Relaxed structures: Zr2AgIn

In Zr2AgIn, one Ag atom in 8 was replaced by Cu, Pd or Cd. All runs used one cell of 32 atoms, in which the atoms and the lattice relaxed.

Zr2AgIn (P4/mmm), relaxed in r2SCAN:
{"group": "P4/mmm", "cell": {"a": 3.138, "c": 8.458}, "sites": [["Ag", "1c", 0.5, 0.5, 0], ["In", "1d", 0.5, 0.5, 0.5], ["Zr", "2g", 0, 0, 0.2407]]}

Zr2AgIn (P4/mmm), relaxed in PBEsol:
{"group": "P4/mmm", "cell": {"a": 3.1, "c": 8.379}, "sites": [["Ag", "1c", 0.5, 0.5, 0], ["In", "1d", 0.5, 0.5, 0.5], ["Zr", "2g", 0, 0, 0.2401]]}

Cu substituting for Ag in Zr2AgIn (P4/mmm), 1 in 8, relaxed in r2SCAN:
{"group": "I4/mmm", "cell": {"a": 8.882, "c": 16.764}, "sites": [["Ag", "2b", 0, 0, 0.5], ["Ag", "4c", 0, 0.5, 0], ["Ag", "8h", 0.2499, 0.2499, 0.5], ["Cu", "2a", 0, 0, 0], ["In", "4d", 0, 0.5, 0.25], ["In", "4e", 0, 0, 0.2504], ["In", "8f", 0.25, 0.25, 0.25], ["Zr", "16n", 0, 0.2465, 0.1182], ["Zr", "16n", 0, 0.2505, 0.3799]]}

Cu substituting for Ag in Zr2AgIn (P4/mmm), 1 in 8, relaxed in PBEsol:
{"group": "I4/mmm", "cell": {"a": 8.773, "c": 16.624}, "sites": [["Ag", "2b", 0, 0, 0.5], ["Ag", "4c", 0, 0.5, 0], ["Ag", "8h", 0.2496, 0.2496, 0.5], ["Cu", "2a", 0, 0, 0], ["In", "4d", 0, 0.5, 0.25], ["In", "4e", 0, 0, 0.2503], ["In", "8f", 0.25, 0.25, 0.25], ["Zr", "16n", 0, 0.2466, 0.1179], ["Zr", "16n", 0, 0.2506, 0.3801]]}

Pd substituting for Ag in Zr2AgIn (P4/mmm), 1 in 8, relaxed in r2SCAN:
{"group": "I4/mmm", "cell": {"a": 8.879, "c": 16.811}, "sites": [["Ag", "2b", 0, 0, 0.5], ["Ag", "4c", 0, 0.5, 0], ["Ag", "8h", 0.2498, 0.2498, 0], ["In", "4d", 0, 0.5, 0.25], ["In", "4e", 0, 0, 0.2504], ["In", "8f", 0.25, 0.25, 0.25], ["Pd", "2a", 0, 0, 0], ["Zr", "16n", 0, 0.247, 0.1188], ["Zr", "16n", 0, 0.2504, 0.38]]}

Pd substituting for Ag in Zr2AgIn (P4/mmm), 1 in 8, relaxed in PBEsol:
{"group": "I4/mmm", "cell": {"a": 8.769, "c": 16.677}, "sites": [["Ag", "2b", 0, 0, 0.5], ["Ag", "4c", 0, 0.5, 0], ["Ag", "8h", 0.2496, 0.2496, 0], ["In", "4d", 0, 0.5, 0.25], ["In", "4e", 0, 0, 0.2505], ["In", "8f", 0.25, 0.25, 0.25], ["Pd", "2a", 0, 0, 0], ["Zr", "16n", 0, 0.247, 0.1186], ["Zr", "16n", 0, 0.2505, 0.3803]]}

Cd substituting for Ag in Zr2AgIn (P4/mmm), 1 in 8, relaxed in r2SCAN:
{"group": "I4/mmm", "cell": {"a": 8.875, "c": 16.996}, "sites": [["Ag", "2b", 0, 0, 0.5], ["Ag", "4c", 0, 0.5, 0], ["Ag", "8h", 0.249, 0.249, 0], ["Cd", "2a", 0, 0, 0], ["In", "4d", 0, 0.5, 0.25], ["In", "4e", 0, 0, 0.2504], ["In", "8f", 0.25, 0.25, 0.25], ["Zr", "16n", 0, 0.2495, 0.3796], ["Zr", "16n", 0, 0.2517, 0.1216]]}

Cd substituting for Ag in Zr2AgIn (P4/mmm), 1 in 8, relaxed in PBEsol:
{"group": "I4/mmm", "cell": {"a": 8.769, "c": 16.834}, "sites": [["Ag", "2b", 0, 0, 0.5], ["Ag", "4c", 0, 0.5, 0], ["Ag", "8h", 0.2494, 0.2494, 0], ["Cd", "2a", 0, 0, 0], ["In", "4d", 0, 0.5, 0.25], ["In", "4e", 0, 0, 0.2502], ["In", "8f", 0.25, 0.25, 0.25], ["Zr", "16n", 0, 0.2495, 0.3799], ["Zr", "16n", 0, 0.2518, 0.1212]]}
